Relaxed structures from a DFT study of Co at the Σ5 (210)[001] symmetric tilt grain boundary in fcc Cu

They can include metastable forms and reference structures, such as a clean host or a free molecule. Learned potentials proposed many of the starting structures, and made any amorphous part.

A bicrystal and its third vector (CoCu179, net moment 1.9 μB), relaxed in r2SCAN:
180
Lattice="10.727 0 -0.0002 3.5757 7.9954 0.0017 -0.0005 0.0054 24.6618" pbc="T T T"
Cu 2.681 3.898 0
Cu 6.257 3.898 0
Cu 9.832 3.899 -0.001
Cu 4.47 7.896 0
Cu 8.044 7.896 -0.001
Cu 11.62 7.896 0
Cu 4.467 2.355 1.133
Cu 8.044 2.354 1.132
Cu 11.619 2.354 1.132
Cu 6.256 6.352 1.133
Cu 9.831 6.352 1.132
Cu 13.407 6.351 1.132
Cu 2.68 0.767 1.667
Cu 6.256 0.767 1.666
Cu 9.831 0.766 1.666
Cu 4.468 4.764 1.666
Cu 8.043 4.764 1.666
Cu 11.618 4.764 1.666
Cu 2.68 3.201 2.559
Cu 6.256 3.2 2.559
Cu 9.832 3.2 2.559
Cu 4.468 7.198 2.559
Cu 8.044 7.198 2.559
Cu 11.619 7.198 2.559
Cu 0.892 1.56 3.4
Cu 4.468 1.56 3.4
Cu 8.044 1.561 3.4
Cu 2.68 5.558 3.4
Cu 6.256 5.558 3.4
Cu 9.831 5.558 3.399
Cu 11.618 3.98 4.149
Cu 4.468 3.98 4.15
Cu 8.044 3.98 4.15
Cu 6.255 7.977 4.15
Cu 9.832 7.978 4.15
Cu 13.406 7.977 4.15
Cu 2.679 2.382 4.962
Cu 6.256 2.381 4.963
Cu 9.832 2.381 4.964
Cu 4.468 6.379 4.962
Cu 8.044 6.38 4.963
Cu 11.619 6.379 4.963
Cu 0.891 0.778 5.778
Cu 4.468 0.779 5.776
Cu 8.045 0.778 5.778
Cu 2.679 4.775 5.778
Cu 6.257 4.776 5.777
Cu 9.832 4.775 5.779
Cu 4.468 3.183 6.551
Cu 8.044 3.183 6.551
Cu 11.618 3.183 6.551
Cu 6.254 7.181 6.551
Cu 9.832 7.182 6.551
Cu 13.407 7.18 6.551
Cu 2.679 1.581 7.365
Cu 6.257 1.581 7.367
Cu 9.83 1.579 7.372
Cu 4.467 5.578 7.366
Cu 8.043 5.577 7.367
Cu 11.619 5.578 7.368
Cu 2.679 3.98 8.179
Cu 6.256 3.98 8.178
Cu 9.832 3.977 8.187
Cu 4.467 7.979 8.18
Cu 8.044 7.977 8.176
Cu 11.62 7.978 8.182
Cu 4.467 2.402 8.928
Cu 8.046 2.404 8.933
Cu 11.616 2.405 8.933
Cu 6.255 6.4 8.928
Cu 9.831 6.398 8.927
Cu 13.408 6.399 8.928
Cu 2.684 0.762 9.765
Cu 6.25 0.758 9.767
Cu 9.832 0.759 9.778
Cu 4.469 4.758 9.769
Cu 8.043 4.763 9.772
Cu 11.618 4.764 9.775
Cu 2.678 3.199 10.662
Cu 6.257 3.197 10.662
Co 9.832 3.2 10.699
Cu 4.472 7.19 10.662
Cu 8.038 7.199 10.66
Cu 11.621 7.193 10.664
Cu 0.906 1.598 11.196
Cu 4.467 1.613 11.197
Cu 8.031 1.598 11.196
Cu 2.685 5.608 11.197
Cu 6.255 5.606 11.198
Cu 9.827 5.621 11.199
Cu 2.682 0.063 12.332
Cu 6.249 0.068 12.33
Cu 9.832 0.072 12.332
Cu 4.467 4.065 12.331
Cu 8.035 4.068 12.334
Cu 11.625 4.072 12.334
Cu 0.894 1.619 13.461
Cu 4.467 1.615 13.464
Cu 8.042 1.617 13.461
Cu 2.683 5.617 13.464
Cu 6.253 5.614 13.465
Cu 9.831 5.611 13.464
Cu 2.683 3.207 14.002
Cu 6.252 3.204 14.002
Cu 9.831 3.205 13.983
Cu 4.468 7.205 14
Cu 8.043 7.2 14.002
Cu 11.619 7.202 13.996
Cu 2.679 0.772 14.89
Cu 6.255 0.771 14.888
Cu 9.831 0.774 14.889
Cu 4.467 4.771 14.893
Cu 8.041 4.768 14.891
Cu 11.62 4.77 14.89
Cu 4.467 2.411 15.732
Cu 8.044 2.412 15.729
Cu 11.618 2.412 15.729
Cu 6.255 6.41 15.733
Cu 9.831 6.409 15.731
Cu 13.406 6.411 15.731
Cu 2.68 3.99 16.483
Cu 6.255 3.99 16.484
Cu 9.831 3.989 16.478
Cu 4.467 7.989 16.484
Cu 8.043 7.988 16.483
Cu 11.619 7.988 16.482
Cu 2.679 1.591 17.294
Cu 6.255 1.59 17.293
Cu 9.831 1.591 17.293
Cu 4.466 5.589 17.295
Cu 8.043 5.588 17.294
Cu 11.618 5.588 17.293
Cu 4.467 3.194 18.11
Cu 8.044 3.194 18.108
Cu 11.618 3.194 18.108
Cu 6.255 7.192 18.109
Cu 9.831 7.192 18.108
Cu 13.406 7.192 18.109
Cu 0.891 0.789 18.883
Cu 4.468 0.789 18.883
Cu 8.043 0.789 18.882
Cu 2.679 4.787 18.883
Cu 6.255 4.787 18.883
Cu 9.831 4.787 18.881
Cu 2.68 2.393 19.699
Cu 6.256 2.393 19.697
Cu 9.831 2.393 19.698
Cu 4.468 6.391 19.698
Cu 8.043 6.391 19.698
Cu 11.618 6.39 19.698
Cu 4.467 3.991 20.511
Cu 8.043 3.991 20.509
Cu 11.618 3.99 20.51
Cu 6.255 7.988 20.51
Cu 9.831 7.989 20.51
Cu 13.406 7.988 20.511
Cu 0.892 1.571 21.261
Cu 4.467 1.571 21.261
Cu 8.043 1.571 21.26
Cu 2.679 5.569 21.261
Cu 6.255 5.569 21.261
Cu 9.831 5.568 21.26
Cu 2.68 3.211 22.102
Cu 6.255 3.211 22.101
Cu 9.83 3.211 22.102
Cu 4.468 7.209 22.102
Cu 8.043 7.209 22.102
Cu 11.618 7.209 22.102
Cu 2.679 0.778 22.995
Cu 6.254 0.777 22.995
Cu 9.83 0.778 22.995
Cu 4.467 4.775 22.995
Cu 8.042 4.775 22.994
Cu 11.618 4.775 22.994
Cu 4.467 2.365 23.529
Cu 8.042 2.365 23.528
Cu 11.618 2.365 23.528
Cu 6.255 6.363 23.528
Cu 9.83 6.363 23.527
Cu 13.406 6.363 23.528

A bicrystal and its third vector (CoCu59, net moment 1.8 μB), relaxed in r2SCAN:
60
Lattice="5.3635 -3.9977 -0.002 1.7878 3.9977 0.0022 0.0009 0.0133 24.6747" pbc="T T T"
Cu 0.887 -0.092 -0.001
Cu 4.463 -0.09 -0.001
Cu 2.678 -1.633 1.131
Cu 6.253 -1.633 1.132
Cu 4.465 -3.221 1.667
Cu 2.678 0.777 1.669
Cu 4.466 -0.785 2.56
Cu 2.679 3.212 2.561
Cu 0.891 1.573 3.403
Cu 4.467 1.573 3.402
Cu 2.68 -0.005 4.152
Cu 6.256 -0.005 4.152
Cu 4.468 -1.602 4.965
Cu 2.681 2.395 4.966
Cu 0.893 0.793 5.781
Cu 4.471 0.794 5.782
Cu 2.683 -0.798 6.554
Cu 6.257 -0.8 6.551
Cu 4.471 -2.401 7.372
Cu 2.683 1.6 7.37
Cu 0.895 0.002 8.18
Cu 4.473 -0.001 8.188
Cu 2.687 -1.577 8.933
Cu 6.257 -1.574 8.935
Cu 4.474 -3.214 9.783
Cu 2.685 0.781 9.769
Co 4.475 -0.774 10.695
Cu 2.686 3.224 10.663
Cu 0.913 1.63 11.206
Cu 4.46 1.635 11.205
Cu 2.683 0.087 12.341
Cu 6.272 0.096 12.342
Cu 0.901 1.641 13.473
Cu 4.475 1.638 13.471
Cu 4.476 -0.767 13.996
Cu 2.688 3.231 14.017
Cu 4.475 -3.201 14.899
Cu 2.688 0.797 14.9
Cu 2.688 -1.562 15.736
Cu 6.26 -1.561 15.738
Cu 0.898 0.017 16.495
Cu 4.474 0.016 16.492
Cu 4.472 -2.383 17.303
Cu 2.685 1.615 17.304
Cu 2.684 -0.78 18.117
Cu 6.259 -0.781 18.118
Cu 0.895 0.813 18.894
Cu 4.471 0.813 18.893
Cu 4.47 -1.583 19.707
Cu 2.683 2.415 19.709
Cu 2.682 0.014 20.518
Cu 6.257 0.015 20.519
Cu 0.893 1.593 21.273
Cu 4.469 1.593 21.273
Cu 4.468 -0.766 22.113
Cu 2.68 3.232 22.114
Cu 4.467 -3.2 23.003
Cu 2.679 0.797 23.005
Cu 2.679 -1.612 23.539
Cu 6.256 -1.612 23.539

A bicrystal and its third vector (CoCu29, net moment 1.8 μB), relaxed in r2SCAN:
30
Lattice="3.5757 0 0 -1.7878 3.9977 0.0002 -0.0003 0.0009 24.6796" pbc="T T T"
Cu -0.897 3.898 0.002
Cu 0.892 2.355 1.134
Cu 2.679 0.768 1.669
Cu -0.896 3.204 2.564
Cu 0.892 1.565 3.404
Cu 0.892 3.984 4.157
Cu -0.896 2.388 4.97
Cu 0.892 0.786 5.784
Cu 0.892 3.191 6.559
Cu 2.68 1.59 7.377
Cu -0.896 3.989 8.188
Cu 0.892 2.415 8.944
Cu 2.68 0.776 9.78
Co -0.896 3.22 10.69
Cu 0.892 1.624 11.213
Cu 2.679 0.074 12.344
Cu 0.891 1.611 13.477
Cu -0.897 3.203 14.004
Cu 2.678 0.769 14.904
Cu 0.89 2.409 15.742
Cu -0.897 3.986 16.496
Cu 2.678 1.585 17.307
Cu 0.89 3.187 18.123
Cu 0.89 0.783 18.898
Cu -0.898 2.385 19.713
Cu 0.89 3.981 20.526
Cu 0.89 1.561 21.278
Cu -0.898 3.2 22.12
Cu 2.678 0.764 23.012
Cu 0.89 2.351 23.547
